Relaxed point defects in LiSiAlTe4 (I-4)

Each is one defect in a periodic cell, named by the atoms that it adds and removes. Nearby atoms may have rearranged, and its site needn't be the most stable one. Unless it was free, the lattice is the bulk crystal's, which may come from another functional.

One Te vacancy (Al8Li8Si8Te31, charge +2), relaxed in r2SCAN+rVV10:
55
Lattice="-12.3619 0 0 0 -12.3619 0 -6.1809 -6.1809 11.1752" pbc="T T T"
Si -3.113 -9.265 0.023
Si -3.117 -3.133 0.022
Li -6.044 -0.119 0.152
Te -1.76 -7.632 1.417
Te -7.952 -7.81 1.503
Te -10.613 -4.632 1.484
Te -4.47 -4.631 1.542
Te -7.919 -1.599 1.493
Te -1.755 -1.64 1.539
Te -4.391 -10.797 1.558
Al -6.148 -9.319 2.822
Al -12.323 -3.11 2.788
Al -6.222 -3.123 2.803
Al -12.889 -8.89 3.291
Te -10.824 -13.666 4.007
Te -13.907 -11.096 4.045
Te -4.734 -13.717 4.08
Te -7.752 -10.966 4.081
Te -10.85 -7.571 4.14
Te -4.696 -7.539 4.079
Te -7.734 -4.854 4.105
Te -13.826 -4.822 4.115
Li -3.105 -3.083 5.528
Li -9.27 -15.407 5.566
Si -12.298 -12.371 5.589
Si -6.241 -12.354 5.574
Li -3.136 -9.298 5.571
Si -6.206 -6.191 5.594
Si -12.322 -6.131 5.648
Li -9.254 -9.289 5.683
Te -13.734 -13.869 7.025
Te -4.817 -4.659 7.043
Te -7.523 -13.887 7.118
Te -10.998 -10.856 7.113
Te -4.881 -10.805 7.056
Te -13.687 -7.734 7.057
Te -7.536 -7.687 7.128
Te -10.965 -4.628 7.132
Al -15.431 -12.28 8.248
Al -15.492 -6.24 8.261
Al -9.271 -12.382 8.401
Al -9.24 -6.165 8.438
Te -16.867 -14.163 9.529
Te -13.834 -17.046 9.691
Te -7.721 -16.782 9.74
Te -10.804 -14.098 9.697
Te -7.773 -10.654 9.695
Te -13.946 -10.636 9.653
Te -16.952 -7.879 9.702
Te -10.768 -7.92 9.682
Si -14.971 -15.185 10.721
Li -18.427 -12.363 11.096
Li -12.344 -12.317 11.169
Si -15.447 -9.286 11.168
Li -6.306 -6.323 11.166

One Te vacancy (Al8Li8Si8Te31, charge -2), relaxed in r2SCAN+rVV10:
55
Lattice="-12.3619 0 0 0 -12.3619 0 -6.1809 -6.1809 11.1752" pbc="T T T"
Si -9.515 -9.759 0.003
Si -3.099 -9.232 0.047
Si -3.07 -3.073 0.01
Si -9.299 -3.039 0.03
Li -12.393 -6.281 0.083
Li -6.329 -6.277 0.119
Li -11.614 -11.583 0.422
Te -8.085 -8.048 1.423
Te -1.68 -1.539 1.436
Te -4.498 -10.819 1.46
Te -10.646 -4.571 1.521
Te -4.464 -4.594 1.485
Te -7.858 -1.545 1.482
Te -1.815 -7.77 1.618
Al -12.195 -9.524 2.378
Al -6.236 -9.311 2.738
Al -6.169 -3.087 2.799
Al -12.386 -3.05 2.797
Te -10.946 -7.637 3.95
Te -10.883 -13.628 4.023
Te -4.728 -7.552 4.025
Te -7.707 -4.829 4.041
Te -13.899 -10.958 4.077
Te -4.684 -13.744 4.151
Te -7.705 -10.978 4.155
Te -13.846 -4.766 4.153
Li -3.112 -9.269 5.512
Li -9.337 -9.193 5.543
Li -9.286 -3.04 5.481
Si -6.209 -12.367 5.637
Si -12.429 -12.296 5.553
Si -12.292 -6.226 5.555
Si -6.212 -6.207 5.565
Li -15.428 -15.452 5.685
Te -13.709 -7.759 7.024
Te -10.867 -4.679 7.044
Te -7.594 -13.899 7.096
Te -13.685 -13.846 7.119
Te -4.78 -10.873 7.104
Te -10.992 -10.837 7.064
Te -7.544 -7.725 7.085
Te -4.811 -4.737 7.068
Al -15.364 -6.218 8.344
Al -9.324 -12.375 8.396
Al -9.167 -6.143 8.424
Al -15.484 -12.429 8.454
Te -13.882 -16.772 9.434
Te -16.966 -14.128 9.742
Te -10.827 -14.092 9.708
Te -7.775 -10.689 9.705
Te -13.996 -10.62 9.704
Te -10.727 -7.875 9.663
Te -7.686 -16.821 9.826
Te -16.97 -7.662 9.889
Li -12.403 -6.113 11.021

One Te vacancy (Al8Li8Si8Te31, charge +1, atomic moments summing to 0.5 μB), relaxed in r2SCAN+rVV10:
55
Lattice="-12.3619 0 0 0 -12.3619 0 -6.1809 -6.1809 11.1752" pbc="T T T"
Si -3.131 -9.271 0.015
Li -6.209 -6.186 0.002
Li -0.062 -0.092 0.01
Li -6.144 -0.027 0.034
Te -1.785 -7.633 1.417
Te -4.429 -10.792 1.54
Te -7.937 -7.826 1.479
Te -10.603 -4.627 1.48
Te -4.472 -4.627 1.508
Te -7.896 -1.594 1.492
Te -1.735 -1.636 1.507
Al -6.176 -9.268 2.801
Al -12.314 -3.103 2.773
Al -6.202 -3.119 2.8
Al -12.881 -8.892 3.265
Te -10.828 -13.641 3.982
Te -13.919 -11.085 4.032
Te -4.712 -13.731 4.089
Te -7.717 -10.963 4.088
Te -10.837 -7.569 4.093
Te -4.675 -7.536 4.094
Te -13.818 -4.803 4.115
Te -7.706 -4.843 4.111
Li -9.275 -15.397 5.522
Si -12.316 -12.368 5.58
Si -6.223 -12.361 5.579
Li -3.132 -9.298 5.58
Si -6.175 -6.182 5.608
Si -12.309 -6.146 5.624
Li -3.106 -3.09 5.576
Li -9.245 -9.283 5.652
Te -13.707 -13.88 7.037
Te -13.679 -7.728 7.039
Te -7.551 -13.894 7.078
Te -4.829 -10.855 7.074
Te -11 -10.845 7.09
Te -7.525 -7.693 7.116
Te -4.792 -4.68 7.09
Te -10.938 -4.645 7.101
Al -15.426 -12.357 8.337
Al -15.395 -6.197 8.342
Al -9.271 -12.382 8.373
Al -9.216 -6.166 8.428
Te -13.815 -16.867 9.598
Te -16.891 -14.133 9.613
Te -13.93 -10.627 9.646
Te -7.715 -16.773 9.74
Te -10.803 -14.091 9.677
Te -7.771 -10.657 9.677
Te -16.919 -7.856 9.707
Te -10.763 -7.897 9.679
Si -15.363 -15.535 11.073
Li -18.435 -12.384 11.096
Si -15.429 -9.283 11.167
Si -9.293 -9.307 11.174

One Al vacancy (Al7Li8Si8Te32, charge -3), relaxed in r2SCAN+rVV10:
55
Lattice="-12.3619 0 0 0 -12.3619 0 -6.1809 -6.1809 11.1752" pbc="T T T"
Si -9.253 -9.324 0.047
Si -3.107 -9.218 0.049
Si -9.347 -3.083 0.029
Si -3.034 -3.095 0.021
Li -12.254 -12.149 0.224
Li -12.467 -6.386 0.233
Te -4.545 -10.842 1.396
Te -7.798 -7.723 1.389
Te -10.648 -4.643 1.547
Te -4.441 -4.594 1.508
Te -7.916 -1.579 1.489
Te -1.699 -1.555 1.52
Te -10.602 -10.54 1.646
Te -1.723 -8.03 1.646
Al -6.165 -9.276 2.72
Al -6.193 -3.095 2.794
Al -12.36 -3.092 2.853
Te -13.647 -11.015 3.923
Te -11.128 -7.514 3.949
Te -4.641 -7.558 4.044
Te -4.687 -13.732 4.104
Te -7.714 -10.961 4.052
Te -7.7 -4.83 4.09
Te -10.818 -13.804 4.171
Te -13.923 -4.692 4.206
Li -15.24 -9.375 5.373
Li -9.475 -9.152 5.354
Si -12.429 -12.364 5.524
Si -6.18 -12.294 5.565
Si -6.198 -6.252 5.56
Si -12.32 -6.143 5.552
Li -9.233 -15.489 5.666
Li -15.485 -15.385 5.722
Te -10.973 -10.866 7.017
Te -4.726 -10.808 6.999
Te -7.633 -7.763 7.007
Te -7.508 -13.819 7.092
Te -13.736 -7.668 7.058
Te -10.977 -4.655 7.139
Te -4.868 -4.732 7.087
Te -13.695 -13.867 7.158
Al -15.458 -12.367 8.381
Al -9.302 -12.353 8.379
Al -15.468 -6.22 8.383
Al -9.242 -6.176 8.368
Te -13.969 -16.822 9.595
Te -10.801 -14.093 9.634
Te -7.782 -16.825 9.707
Te -16.93 -14.051 9.732
Te -13.997 -10.578 9.674
Te -10.728 -7.934 9.675
Te -7.735 -10.74 9.759
Te -17.034 -7.828 9.768
Li -12.305 -12.307 11.088
Li -12.426 -6.203 11.071

One Al vacancy (Al7Li8Si8Te32, charge -2, atomic moments summing to 0.6 μB), loosely relaxed in r2SCAN+rVV10:
55
Lattice="-12.3619 0 0 0 -12.3619 0 -6.1809 -6.1809 11.1752" pbc="T T T"
Si -3.147 -9.246 0.003
Si -9.324 -3.113 0.056
Si -3.061 -3.069 0.054
Li -12.256 -12.171 0.17
Li -0.1 -6.365 0.175
Te -4.527 -10.845 1.428
Te -7.803 -7.707 1.409
Te -10.51 -10.607 1.542
Te -4.433 -4.595 1.532
Te -7.925 -1.592 1.516
Te -1.678 -1.549 1.538
Te -1.806 -7.961 1.563
Te -10.676 -4.649 1.556
Al -6.166 -9.272 2.727
Al -6.194 -3.105 2.81
Al -12.361 -3.092 2.866
Te -13.481 -10.596 3.94
Te -7.698 -10.988 4.043
Te -11.285 -7.903 3.981
Te -10.863 -13.71 4.131
Te -4.678 -13.748 4.121
Te -4.663 -7.532 4.051
Te -7.719 -4.82 4.121
Te -13.881 -4.793 4.166
Li -9.36 -9.225 5.436
Si -12.399 -12.221 5.525
Li -15.356 -9.29 5.457
Li -9.255 -15.419 5.635
Si -6.173 -12.303 5.574
Si -12.362 -6.287 5.563
Si -6.206 -6.238 5.582
Li -15.462 -15.457 5.682
Te -13.717 -13.784 7.045
Te -4.757 -10.794 7.018
Te -7.593 -7.779 7.037
Te -10.942 -4.761 7.02
Te -7.508 -13.818 7.103
Te -10.939 -10.821 7.078
Te -13.78 -7.709 7.132
Te -4.865 -4.726 7.104
Al -9.296 -12.367 8.404
Al -15.464 -12.342 8.374
Al -15.482 -6.202 8.428
Al -9.234 -6.216 8.379
Te -13.924 -16.773 9.537
Te -10.836 -14.135 9.569
Te -7.791 -16.826 9.684
Te -16.923 -14.048 9.705
Te -13.978 -10.606 9.703
Te -10.757 -7.909 9.718
Te -7.765 -10.703 9.77
Te -17.018 -7.871 9.787
Li -12.271 -12.339 11.098
Li -12.455 -6.169 11.103
Si -15.384 -15.468 11.167

One Si vacancy (Al8Li8Si7Te32, charge -4), relaxed in r2SCAN+rVV10:
55
Lattice="-12.3619 0 0 0 -12.3619 0 -6.1809 -6.1809 11.1752" pbc="T T T"
Li -6.176 -12.339 0.004
Si -9.338 -9.295 0.042
Si -3.042 -3.072 0.046
Li -12.364 -12.361 0.177
Te -4.442 -10.749 1.449
Te -7.858 -7.766 1.443
Te -1.743 -7.684 1.419
Te -10.589 -4.697 1.434
Te -7.887 -1.601 1.439
Te -4.507 -4.62 1.453
Te -10.662 -10.739 1.625
Te -1.678 -1.655 1.617
Al -6.175 -9.297 2.779
Al -6.185 -3.08 2.776
Al -12.562 -9.28 2.889
Al -12.168 -3.126 2.886
Te -10.932 -13.758 4.139
Te -4.673 -13.724 4.064
Te -7.702 -10.991 4.074
Te -4.676 -7.596 4.134
Te -10.89 -7.531 4.067
Te -13.857 -4.836 4.081
Te -7.695 -4.773 4.127
Te -13.814 -10.979 4.171
Li -9.34 -15.336 5.534
Li -15.346 -15.384 5.644
Si -6.19 -12.364 5.583
Li -15.384 -9.388 5.561
Li -9.346 -9.299 5.641
Si -12.372 -6.19 5.59
Si -6.179 -6.175 5.585
Te -13.759 -13.797 7.018
Te -10.954 -10.88 6.983
Te -4.768 -4.676 7.049
Te -7.537 -13.852 7.097
Te -4.842 -10.888 7.103
Te -13.708 -7.721 7.119
Te -7.563 -7.678 7.073
Te -10.999 -4.664 7.086
Al -15.483 -12.576 8.291
Al -9.262 -12.142 8.262
Al -15.431 -6.197 8.39
Al -9.297 -6.181 8.392
Te -10.721 -14.028 9.544
Te -14.029 -10.69 9.557
Te -7.77 -16.859 9.717
Te -13.977 -16.82 9.713
Te -7.689 -10.595 9.746
Te -16.969 -7.858 9.734
Te -10.766 -7.891 9.733
Te -17.06 -14.131 9.753
Li -12.366 -12.361 11.005
Si -9.292 -15.375 11.122
Si -15.438 -9.331 11.14
Li -18.54 -12.353 11.174

One Si vacancy (Al8Li8Si7Te32, charge -3, atomic moments summing to 0.6 μB), relaxed in r2SCAN+rVV10:
55
Lattice="-12.3619 0 0 0 -12.3619 0 -6.1809 -6.1809 11.1752" pbc="T T T"
Li -6.172 -12.346 0.011
Si -9.342 -9.277 0.035
Si -3.049 -3.092 0.045
Li -12.363 -12.36 0.145
Te -1.734 -7.698 1.438
Te -4.42 -10.749 1.457
Te -7.871 -7.764 1.455
Te -10.628 -4.65 1.461
Te -4.495 -4.627 1.473
Te -7.904 -1.606 1.453
Te -10.68 -10.728 1.606
Te -1.683 -1.641 1.601
Al -6.173 -9.292 2.77
Al -6.183 -3.085 2.781
Al -12.52 -9.26 2.916
Al -12.212 -3.088 2.937
Te -7.7 -11.002 4.049
Te -4.663 -13.722 4.055
Te -4.68 -7.58 4.115
Te -10.875 -7.501 4.079
Te -13.862 -4.828 4.102
Te -7.691 -4.787 4.123
Te -10.851 -13.754 4.191
Te -13.771 -10.969 4.248
Li -15.381 -15.409 5.642
Li -9.301 -15.404 5.58
Si -6.184 -12.362 5.563
Li -15.416 -9.35 5.56
Li -9.299 -9.275 5.593
Si -12.371 -6.182 5.611
Si -6.179 -6.18 5.59
Te -10.97 -10.869 6.904
Te -13.747 -13.815 6.976
Te -7.523 -13.861 7.081
Te -4.846 -10.876 7.084
Te -13.712 -7.721 7.121
Te -7.558 -7.688 7.08
Te -11.009 -4.664 7.116
Te -4.779 -4.68 7.062
Al -9.29 -12.212 8.219
Al -15.465 -12.539 8.252
Al -15.435 -6.196 8.397
Al -9.3 -6.196 8.396
Te -10.749 -14.04 9.552
Te -14.024 -10.691 9.575
Te -7.773 -16.857 9.703
Te -13.982 -16.819 9.727
Te -17.033 -14.096 9.73
Te -7.743 -10.625 9.708
Te -16.973 -7.873 9.722
Te -10.776 -7.933 9.717
Li -12.371 -12.365 11.035
Si -9.28 -15.375 11.12
Si -15.451 -9.327 11.146
Li -6.188 -12.342 11.171

One interstitial Te atom (Al8Li8Si8Te33, charge -2), relaxed in r2SCAN+rVV10:
57
Lattice="-12.3619 0 0 0 -12.3619 0 -6.1809 -6.1809 11.1752" pbc="T T T"
Li -6.114 -6.096 0.033
Si -9.232 -9.253 0.097
Si -3.159 -9.3 0.076
Si -9.124 -3.104 0.105
Si -2.823 -2.867 0.192
Li -12.446 -12.482 0.27
Te -0.477 -3.986 0.319
Te -1.725 -7.687 1.382
Te -7.711 -1.484 1.433
Te -4.347 -4.51 1.463
Te -4.567 -10.755 1.584
Te -10.639 -10.741 1.575
Te -7.872 -7.729 1.584
Te -10.113 -4.625 1.798
Te -2.118 -1.12 1.912
Al -12.711 -2.963 2.689
Al -12.362 -9.143 2.795
Al -6.082 -3.053 2.757
Al -6.231 -9.262 2.948
Te -11.037 -13.745 3.914
Te -7.516 -4.888 4.024
Te -14.014 -10.725 4.102
Te -13.907 -4.858 4.147
Te -4.726 -13.664 4.183
Te -10.807 -7.566 4.219
Te -4.586 -7.628 4.201
Te -7.772 -10.974 4.254
Li -9.384 -3.222 5.182
Si -12.597 -12.39 5.383
Li -3.178 -3.139 5.535
Si -12.33 -6.127 5.629
Si -6.021 -6.127 5.646
Si -6.308 -12.451 5.708
Li -15.472 -9.238 5.899
Li -9.208 -9.431 6.037
Te -7.653 -14.232 6.896
Te -11.176 -11.106 6.941
Te -13.818 -13.961 6.954
Te -7.421 -7.613 7.115
Te -10.895 -4.616 7.054
Te -4.855 -10.968 7.205
Te -13.598 -7.643 7.215
Te -4.71 -4.646 7.195
Al -9.514 -12.789 8.047
Al -15.372 -12.399 8.388
Al -9.203 -6.153 8.397
Al -15.347 -6.163 8.512
Te -8.249 -10.769 8.748
Te -13.872 -10.596 9.61
Te -13.883 -16.741 9.744
Te -10.916 -14.206 9.746
Te -10.629 -7.902 9.696
Te -7.757 -16.84 9.819
Te -16.871 -14.047 9.764
Te -16.867 -7.826 9.835
Li -6.823 -12.587 10.305
Li -12.217 -6.146 11.074

One interstitial Te atom (Al8Li8Si8Te33, charge -1, atomic moments summing to 0.5 μB), loosely relaxed in r2SCAN+rVV10:
57
Lattice="-12.3619 0 0 0 -12.3619 0 -6.1809 -6.1809 11.1752" pbc="T T T"
Te -0.594 -4.167 0.036
Si -9.225 -9.262 0.107
Si -3.163 -9.34 0.082
Li -6.106 -6.1 0.07
Si -9.172 -3.048 0.097
Li -12.401 -12.384 0.181
Si -2.849 -2.876 0.207
Te -1.741 -7.731 1.394
Te -4.351 -4.496 1.504
Te -7.784 -1.477 1.497
Te -10.619 -10.763 1.585
Te -4.53 -10.811 1.607
Te -7.85 -7.745 1.59
Te -10.29 -4.57 1.768
Te -1.872 -1.228 1.881
Al -12.446 -3.07 2.646
Al -12.37 -9.189 2.791
Al -6.092 -3.026 2.782
Al -6.195 -9.278 2.953
Te -10.96 -13.712 4.016
Te -13.987 -10.768 4.14
Te -13.85 -4.836 4.077
Te -7.547 -4.824 4.053
Te -4.681 -13.663 4.185
Te -10.824 -7.559 4.163
Te -4.592 -7.587 4.187
Te -7.746 -10.982 4.259
Si -12.553 -12.385 5.447
Li -9.336 -3.167 5.353
Li -3.096 -3.137 5.526
Si -12.337 -6.139 5.606
Si -6.056 -6.113 5.63
Si -6.246 -12.417 5.71
Li -9.31 -9.312 5.839
Li -15.488 -9.232 5.865
Te -7.554 -14.178 7.004
Te -13.801 -13.928 7.015
Te -11.154 -11.055 7.019
Te -7.465 -7.612 7.083
Te -10.94 -4.629 7.068
Te -4.859 -10.926 7.24
Te -13.624 -7.648 7.185
Te -4.71 -4.634 7.156
Al -9.515 -12.81 8.085
Al -15.384 -12.372 8.427
Al -9.235 -6.155 8.393
Al -15.359 -6.151 8.487
Te -8.35 -10.655 8.718
Te -13.887 -16.751 9.748
Te -13.889 -10.589 9.693
Te -7.768 -16.829 9.776
Te -10.924 -14.219 9.766
Te -16.861 -14.043 9.792
Te -10.657 -7.856 9.764
Te -16.898 -7.824 9.795
Li -6.994 -12.884 10.145
Li -12.278 -18.504 11.143

One interstitial Li atom (Al8Li9Si8Te32, charge +1), relaxed in r2SCAN+rVV10:
57
Lattice="-12.3619 0 0 0 -12.3619 0 -6.1809 -6.1809 11.1752" pbc="T T T"
Li -12.37 -12.362 0.029
Li -6.165 -12.354 0.016
Te -1.533 -7.837 1.33
Te -4.644 -4.534 1.34
Te -10.591 -10.821 1.503
Te -4.419 -10.777 1.518
Te -7.92 -7.759 1.487
Te -10.609 -4.612 1.499
Te -1.758 -1.593 1.507
Te -7.937 -1.549 1.481
Al -12.311 -3.051 2.747
Al -12.307 -9.334 2.827
Al -6.242 -9.331 2.753
Li -3.091 -6.196 2.796
Al -6.233 -3.031 2.822
Te -10.836 -13.696 4.078
Te -4.677 -13.7 4.086
Te -13.879 -11.005 4.095
Te -7.732 -11.029 4.092
Te -10.871 -7.509 4.068
Te -7.68 -4.84 4.07
Te -13.808 -4.627 4.249
Te -4.754 -7.739 4.251
Si -12.35 -12.355 5.593
Si -6.206 -12.368 5.597
Li -9.271 -9.251 5.57
Si -12.353 -6.187 5.626
Si -6.197 -6.163 5.625
Li -9.264 -3.094 5.564
Li -15.504 -15.345 5.686
Li -15.397 -9.361 5.699
Te -13.692 -13.86 7.114
Te -7.544 -13.907 7.087
Te -4.843 -10.875 7.105
Te -10.986 -10.833 7.072
Te -13.711 -7.697 7.109
Te -7.551 -7.695 7.092
Te -10.976 -4.661 7.079
Te -4.805 -4.668 7.087
Al -9.268 -12.369 8.348
Al -15.453 -12.369 8.377
Al -15.451 -6.186 8.399
Al -9.279 -6.188 8.375
Te -13.97 -10.605 9.642
Te -13.93 -16.822 9.674
Te -7.771 -16.841 9.672
Te -16.949 -14.109 9.653
Te -10.777 -14.081 9.669
Te -7.775 -10.633 9.657
Te -16.988 -7.892 9.682
Te -10.796 -7.896 9.67
Si -9.285 -15.468 11.138
Li -12.459 -12.407 11.071
Li -18.449 -12.3 11.075
Si -9.269 -9.256 11.135
Si -15.451 -15.466 11.166
Si -15.466 -9.255 11.162

One interstitial Al atom (Al9Li8Si8Te32, charge +3), relaxed in r2SCAN+rVV10:
57
Lattice="-12.3619 0 0 0 -12.3619 0 -6.1809 -6.1809 11.1752" pbc="T T T"
Li -0.048 -12.35 0.023
Si -9.281 -9.289 0.008
Si -9.282 -3.07 0.009
Li -6.132 -0.007 0
Te -1.558 -7.769 1.316
Te -4.622 -4.6 1.315
Te -10.648 -10.805 1.502
Te -4.39 -10.755 1.507
Te -7.951 -7.746 1.519
Te -10.59 -4.629 1.528
Te -7.886 -1.563 1.482
Te -1.79 -1.626 1.502
Al -6.236 -9.331 2.692
Al -12.317 -3.057 2.696
Al -3.089 -6.187 2.788
Al -12.298 -9.336 2.898
Al -6.234 -3.026 2.882
Te -4.656 -13.667 4.049
Te -10.863 -13.75 4.079
Te -13.902 -11.028 4.066
Te -7.709 -10.964 4.098
Te -10.878 -7.484 4.078
Te -7.654 -4.871 4.07
Te -4.668 -7.71 4.271
Te -13.877 -4.665 4.281
Si -12.362 -12.368 5.572
Si -6.202 -12.355 5.573
Li -9.253 -9.219 5.593
Li -9.283 -3.128 5.567
Li -3.207 -15.272 5.723
Li -15.334 -9.435 5.748
Si -12.374 -6.278 5.692
Si -6.164 -6.087 5.679
Te -7.54 -13.91 7.04
Te -10.996 -10.836 7.031
Te -13.692 -13.864 7.111
Te -4.856 -10.867 7.102
Te -7.493 -7.676 7.106
Te -11.032 -4.677 7.092
Te -4.768 -4.632 7.144
Te -13.74 -7.745 7.179
Al -9.263 -12.366 8.284
Al -15.462 -12.369 8.376
Al -9.271 -6.179 8.372
Al -15.447 -6.185 8.478
Te -10.823 -14.049 9.602
Te -7.718 -10.649 9.585
Te -10.774 -7.939 9.649
Te -13.914 -16.805 9.711
Te -7.78 -16.784 9.66
Te -16.956 -14.121 9.66
Te -13.979 -10.607 9.657
Te -17.003 -7.9 9.719
Li -12.533 -12.476 11.033
Li -18.382 -12.239 11.029
Si -9.364 -15.435 11.073
Si -9.193 -9.288 11.065

One interstitial Al atom (Al9Li8Si8Te32, charge +2, atomic moments summing to 0.4 μB), relaxed in r2SCAN+rVV10:
57
Lattice="-12.3619 0 0 0 -12.3619 0 -6.1809 -6.1809 11.1752" pbc="T T T"
Li -0.052 -12.335 0.007
Si -9.278 -9.281 0.015
Si -9.278 -3.08 0.008
Te -1.545 -7.75 1.337
Te -4.635 -4.609 1.34
Te -10.656 -10.804 1.503
Te -4.402 -10.786 1.497
Te -7.933 -7.741 1.528
Te -10.6 -4.637 1.525
Te -7.883 -1.569 1.486
Te -1.771 -1.604 1.495
Al -6.221 -9.341 2.681
Al -12.319 -3.056 2.688
Al -3.086 -6.189 2.793
Al -12.299 -9.322 2.897
Al -6.242 -3.042 2.893
Te -4.662 -13.679 4.043
Te -10.859 -13.747 4.064
Te -13.902 -11.011 4.075
Te -7.708 -10.955 4.1
Te -10.868 -7.489 4.075
Te -7.681 -4.853 4.099
Te -4.661 -7.728 4.237
Te -13.899 -4.628 4.266
Si -12.36 -12.369 5.572
Si -6.202 -12.355 5.576
Li -9.255 -9.218 5.597
Li -9.298 -3.12 5.585
Li -3.222 -15.274 5.726
Li -15.332 -9.42 5.747
Si -12.382 -6.267 5.681
Si -6.164 -6.092 5.686
Te -7.536 -13.918 7.048
Te -10.993 -10.836 7.035
Te -13.698 -13.874 7.104
Te -4.836 -10.869 7.099
Te -7.5 -7.695 7.114
Te -11.027 -4.685 7.102
Te -13.732 -7.75 7.185
Te -4.767 -4.624 7.164
Al -9.265 -12.375 8.285
Al -15.453 -12.374 8.376
Al -9.269 -6.197 8.369
Al -15.441 -6.186 8.464
Te -7.781 -16.787 9.621
Te -10.829 -14.045 9.602
Te -7.719 -10.655 9.561
Te -13.967 -10.611 9.642
Te -13.918 -16.806 9.705
Te -16.957 -14.106 9.668
Te -16.996 -7.889 9.722
Te -10.777 -7.94 9.66
Li -12.525 -12.471 11.039
Li -18.397 -12.233 11.032
Si -9.358 -15.445 11.073
Si -9.185 -9.293 11.074
Li -12.32 -6.195 11.173

One interstitial Si atom (Al8Li8Si9Te32, charge +4), relaxed in r2SCAN+rVV10:
57
Lattice="-12.3619 0 0 0 -12.3619 0 -6.1809 -6.1809 11.1752" pbc="T T T"
Si -9.296 -9.283 0.017
Si -9.271 -3.077 0.023
Te -1.592 -7.724 1.336
Te -4.589 -4.642 1.333
Te -10.691 -10.8 1.487
Te -4.384 -10.758 1.494
Te -7.98 -7.735 1.539
Te -10.57 -4.641 1.546
Te -7.85 -1.568 1.471
Te -1.799 -1.624 1.498
Al -6.246 -9.338 2.642
Al -12.316 -3.056 2.656
Si -3.085 -6.186 2.786
Al -12.289 -9.347 2.945
Al -6.24 -3.013 2.923
Te -4.649 -13.638 4.031
Te -10.88 -13.789 4.085
Te -13.907 -11.053 4.054
Te -7.698 -10.92 4.109
Te -10.874 -7.482 4.094
Te -7.649 -4.876 4.077
Te -4.622 -7.68 4.244
Te -13.916 -4.709 4.264
Si -12.365 -12.383 5.569
Si -6.2 -12.34 5.565
Li -9.243 -9.201 5.628
Li -9.292 -3.144 5.588
Li -3.242 -15.251 5.712
Li -15.289 -9.453 5.744
Si -12.385 -6.33 5.723
Si -6.139 -6.04 5.697
Te -7.525 -13.912 7.025
Te -11.014 -10.832 7.019
Te -13.705 -13.877 7.103
Te -4.842 -10.85 7.087
Te -7.449 -7.659 7.111
Te -11.065 -4.691 7.104
Te -13.747 -7.773 7.219
Te -4.754 -4.603 7.175
Al -9.263 -12.363 8.242
Al -15.466 -12.37 8.385
Al -9.263 -6.181 8.374
Al -15.446 -6.183 8.503
Te -10.844 -14.029 9.567
Te -7.702 -10.663 9.553
Te -10.762 -7.978 9.635
Te -13.919 -16.793 9.726
Te -7.792 -16.743 9.653
Te -16.982 -14.12 9.673
Te -13.966 -10.616 9.674
Te -16.995 -7.91 9.735
Si -9.413 -15.418 11.048
Li -12.554 -12.515 11.04
Li -18.368 -12.2 11.03
Si -9.149 -9.3 11.044
Li -12.295 -6.196 11.144
Li -6.254 -18.53 11.17

One interstitial Si atom (Al8Li8Si9Te32, charge +3, atomic moments summing to 0.6 μB), relaxed in r2SCAN+rVV10:
57
Lattice="-12.3619 0 0 0 -12.3619 0 -6.1809 -6.1809 11.1752" pbc="T T T"
Li -0.048 -12.357 0.025
Si -9.285 -9.283 0.002
Si -9.274 -3.08 0.004
Te -1.537 -7.793 1.271
Te -4.625 -4.597 1.311
Te -10.65 -10.798 1.497
Te -4.399 -10.762 1.513
Te -7.966 -7.743 1.521
Te -10.578 -4.631 1.53
Te -7.876 -1.573 1.473
Te -1.788 -1.612 1.513
Al -6.277 -9.358 2.685
Al -12.28 -3.024 2.688
Si -3.065 -6.194 2.831
Al -12.304 -9.334 2.898
Al -6.232 -3.029 2.891
Te -4.66 -13.659 4.047
Te -10.834 -13.717 4.077
Te -13.902 -11.034 4.065
Te -7.736 -10.995 4.101
Te -10.889 -7.472 4.073
Te -7.664 -4.87 4.072
Te -4.741 -7.773 4.288
Te -13.82 -4.57 4.311
Si -12.351 -12.36 5.574
Si -6.21 -12.361 5.578
Li -9.261 -9.215 5.585
Li -9.281 -3.123 5.567
Li -3.231 -15.252 5.732
Li -15.323 -9.438 5.749
Si -12.371 -6.249 5.69
Si -6.178 -6.101 5.674
Te -11 -10.824 7.042
Te -13.687 -13.864 7.103
Te -7.534 -13.921 7.053
Te -4.854 -10.87 7.099
Te -7.5 -7.686 7.106
Te -11.009 -4.674 7.1
Te -4.775 -4.642 7.13
Te -13.735 -7.728 7.167
Al -9.263 -12.366 8.276
Al -15.458 -12.372 8.374
Al -9.276 -6.199 8.381
Al -15.449 -6.183 8.469
Te -10.815 -14.049 9.601
Te -13.966 -10.607 9.648
Te -7.726 -10.647 9.583
Te -13.92 -16.805 9.707
Te -7.785 -16.804 9.666
Te -16.963 -14.122 9.652
Te -10.785 -7.957 9.659
Te -16.993 -7.902 9.719
Li -12.537 -12.492 11.034
Li -18.371 -12.215 11.017
Si -9.37 -15.45 11.071
Si -9.185 -9.283 11.076
Li -12.309 -6.188 11.17
